Relaxed surfaces of UMnO4 (Cmmm)

Miller indices refer to the conventional cell with roughly a = 6.8 Å, b = 6.7 Å, c = 3.5 Å. A slab's termination, or an adsorbate's site, needn't be the most stable one. Unless it was free, the lattice is the bulk crystal's, which may come from another functional.

A (100) slab (4 Mn, 16 O and 4 U atoms, net moment 20 μB), relaxed in r2SCAN:
24
Lattice="3.5047 0 0 0 6.6381 0 0 0 27.9741" pbc="T T F"
O 1.752 0 7.716
U 0 0 8.891
O 0 2.004 8.879
O 0 4.634 8.879
Mn 1.752 3.319 9.062
O 1.752 0 10.234
O 1.752 3.319 11.09
Mn 1.752 0 12.264
O 0 1.359 12.338
O 0 5.279 12.338
U 0 3.319 12.385
O 1.752 3.319 13.665
O 1.752 0 14.309
U 0 0 15.589
O 0 1.96 15.637
O 0 4.678 15.637
Mn 1.752 3.319 15.71
O 1.752 0 16.884
O 1.752 3.319 17.74
Mn 1.752 0 18.912
O 0 1.315 19.095
U 0 3.319 19.083
O 0 5.323 19.095
O 1.752 3.319 20.258

A (111) slab (4 Mn, 16 O and 4 U atoms, net moment 20 μB), relaxed in r2SCAN:
24
Lattice="4.697 0 0 0.0064 5.8604 0 0 0 25.564" pbc="T T F"
O 3.687 0.57 7.846
O 3.248 3.363 7.859
U 4.604 2.161 8.52
Mn 2.451 5.109 8.719
O 1.303 1.035 9.347
O 0.863 3.93 9.357
O 3.775 2.455 10.538
O 3.256 5.343 10.628
Mn 2.312 1.308 11.37
U 0.005 4.206 11.372
O 0.876 0.136 12.222
O 1.407 3.091 12.184
O 3.814 4.483 13.342
O 3.284 1.528 13.38
U 4.686 0.413 14.192
Mn 2.378 3.311 14.194
O 1.441 5.136 14.936
O 0.915 2.164 15.026
O 3.827 0.689 16.207
O 3.388 3.584 16.217
Mn 2.246 5.37 16.845
U 0.086 2.458 17.044
O 1.442 1.256 17.705
O 1.003 4.049 17.718

A (131) slab (6 Mn, 24 O and 6 U atoms, net moment 30 μB), relaxed in r2SCAN:
36
Lattice="5.8604 0 0 1.6739 7.3257 0 0 0 27.6217" pbc="T T F"
O 4.554 6.64 7.694
O 5.356 4.28 8.964
U 5.451 6.343 9.205
O 0.477 1.572 9.505
Mn 4.787 2.718 9.722
O 3.532 1.266 9.764
O 3.642 6.539 10.491
O 6.559 6.147 10.741
U 1.687 1.306 11.031
O 4.029 3.631 11.201
Mn 2.492 5.04 11.303
O 1.267 3.403 11.535
O 5.74 1.354 12.285
O 2.785 1.048 12.644
U 5.405 3.433 12.896
Mn 6.268 7.13 12.939
O 2.116 5.902 13.111
O 5.079 5.546 13.39
O 3.682 3.514 14.232
O 0.784 3.157 14.511
Mn 2.493 1.93 14.683
U 3.355 5.627 14.725
O 4.302 0.686 14.977
O 1.346 0.38 15.337
O 1.633 5.657 16.087
Mn 6.269 4.02 16.319
O 4.731 5.429 16.421
U 5.4 0.428 16.591
O 2.202 2.912 16.881
O 5.118 2.52 17.13
O 3.555 0.468 17.857
Mn 3.973 6.341 17.9
O 0.749 0.162 18.117
U 3.309 2.717 18.417
O 3.404 4.779 18.658
O 4.207 2.42 19.928

A (010) slab (4 Mn, 16 O and 4 U atoms, net moment 20 μB), relaxed in r2SCAN:
24
Lattice="3.5047 0 0 0 6.6472 0 0 0 29.3045" pbc="T T F"
O 0 0 7.778
U 0 0 9.556
O 1.752 1.396 9.605
O 1.752 5.251 9.605
Mn 1.752 3.324 9.968
O 0 3.324 11.077
O 0 0 11.539
Mn 1.752 0 12.845
O 1.752 2.038 13.019
O 1.752 4.61 13.019
U 0 3.324 13.082
O 0 0 14.266
O 0 3.324 15.039
U 0 0 16.223
O 1.752 1.286 16.285
O 1.752 5.361 16.285
Mn 1.752 3.324 16.46
O 0 3.324 17.766
O 0 0 18.228
Mn 1.752 0 19.337
O 1.752 1.927 19.7
U 0 3.324 19.748
O 1.752 4.72 19.7
O 0 3.324 21.527

A (311) slab (6 Mn, 24 O and 6 U atoms, net moment 30 μB), relaxed in r2SCAN:
36
Lattice="5.8604 0 0 -1.6636 7.3198 0 0 0 25.4987" pbc="T T F"
O 1.197 4.03 7.793
O 3.818 3.298 8.123
U 2.085 2.289 8.207
O 0.494 1.259 8.442
O 3.204 0.58 8.542
Mn 1.393 5.879 8.496
O 3.21 5.885 9.439
Mn 5.003 0.699 9.913
U 4.228 4.29 10.038
O 0.107 5.595 9.996
O 2.433 3.091 10.228
O -0.565 2.768 10.649
O 0.89 0.667 11.438
O 3.774 0.346 11.608
Mn 1.301 2.81 11.855
O 4.43 5.173 11.993
U 0.327 6.471 11.992
O 1.486 4.952 12.433
O 3.128 2.809 13.066
U 4.286 1.29 13.506
O 0.184 2.588 13.506
Mn 3.313 4.95 13.643
O 2.504 0.095 13.89
O 3.723 7.093 14.06
O -0.682 4.992 14.85
O 2.18 4.67 15.27
O 4.507 2.165 15.502
U 0.386 3.47 15.461
Mn -0.389 7.062 15.586
O 1.403 1.876 16.06
Mn 3.221 1.881 17.002
O 1.41 7.181 16.957
O 4.12 6.502 17.057
U 2.528 5.471 17.292
O 0.796 4.462 17.376
O 3.417 3.73 17.706

A (110) slab (6 Mn, 24 O and 6 U atoms, net moment 30 μB), relaxed in r2SCAN:
36
Lattice="4.697 0 0 0 7.0093 0 0 0 29.5111" pbc="T T F"
Mn 2.03 5.257 8.329
O 1.245 3.517 8.562
O 1.245 6.997 8.562
O 3.783 5.257 9.088
O 3.802 1.752 9.262
U 4.687 0.04 10.05
U 4.687 3.465 10.05
O 1.005 5.257 10.838
O 0.957 1.752 10.978
O 3.336 3.522 11.473
O 3.336 6.992 11.473
Mn 2.365 1.752 12.41
Mn 2.35 5.257 12.411
O 1.383 3.519 13.346
O 1.383 6.995 13.346
O 3.784 1.752 13.852
O 3.778 5.257 13.867
U 0.013 0 14.756
U 0.013 3.505 14.756
O 0.944 1.752 15.644
O 0.939 5.257 15.66
O 3.34 0.014 16.165
O 3.34 3.491 16.165
Mn 2.372 1.752 17.1
Mn 2.358 5.257 17.101
O 1.386 0.017 18.038
O 1.386 3.487 18.038
O 3.765 5.257 18.533
O 3.718 1.752 18.673
U 0.036 3.544 19.461
U 0.036 6.97 19.461
O 0.921 5.257 20.249
O 0.94 1.752 20.423
O 3.478 0.013 20.949
O 3.478 3.492 20.949
Mn 2.693 1.752 21.182

A (130) slab (10 Mn, 40 O and 10 U atoms, net moment 50 μB), relaxed in r2SCAN:
60
Lattice="7.0093 0 0 0 10.5086 0 0 0 25.9171" pbc="T T F"
O 5.257 6.007 7.911
O 1.752 5.716 7.982
O 3.645 8.62 8.394
O 6.869 8.62 8.394
U 3.534 6.734 8.894
U 6.98 6.734 8.894
Mn 1.752 3.967 8.992
O 0.17 2.7 9.107
O 3.334 2.7 9.107
Mn 5.257 9.37 9.721
O 1.752 7.448 9.832
O 5.257 7.285 10.029
Mn 1.752 9.405 9.958
O 5.257 0.807 10.258
O 0.123 5.336 10.347
O 3.382 5.336 10.347
O 1.752 0.781 10.379
U 3.516 2.005 10.863
U 6.998 2.005 10.863
O 3.53 9.146 11.131
O 6.984 9.146 11.131
O 5.257 3.229 11.309
O 1.752 3.252 11.295
Mn 5.257 5.237 11.753
Mn 1.752 5.232 11.906
O 1.752 7.201 12.513
O 5.257 7.176 12.6
O 3.528 1.397 12.733
O 6.986 1.397 12.733
U 0 8.412 12.959
U 3.505 8.412 12.959
O 0.023 4.918 13.184
O 3.481 4.918 13.184
O 1.752 9.648 13.317
O 5.257 9.623 13.404
Mn 5.257 1.083 14.011
Mn 1.752 1.078 14.164
O 1.752 3.087 14.609
O 5.257 3.064 14.622
O 0.025 7.678 14.786
O 3.48 7.678 14.786
U 0.011 4.31 15.054
U 3.494 4.31 15.054
O 5.257 5.534 15.538
O 3.628 0.98 15.57
O 6.886 0.98 15.57
O 1.752 5.508 15.659
O 1.752 9.539 15.888
Mn 5.257 7.419 15.959
O 5.257 9.376 16.085
Mn 1.752 7.454 16.197
O 3.675 3.616 16.811
O 6.839 3.616 16.811
Mn 5.257 2.348 16.925
U 0.029 10.091 17.023
U 3.475 10.091 17.023
O 0.14 8.204 17.523
O 3.364 8.204 17.523
O 5.257 0.599 17.936
O 1.752 0.308 18.006
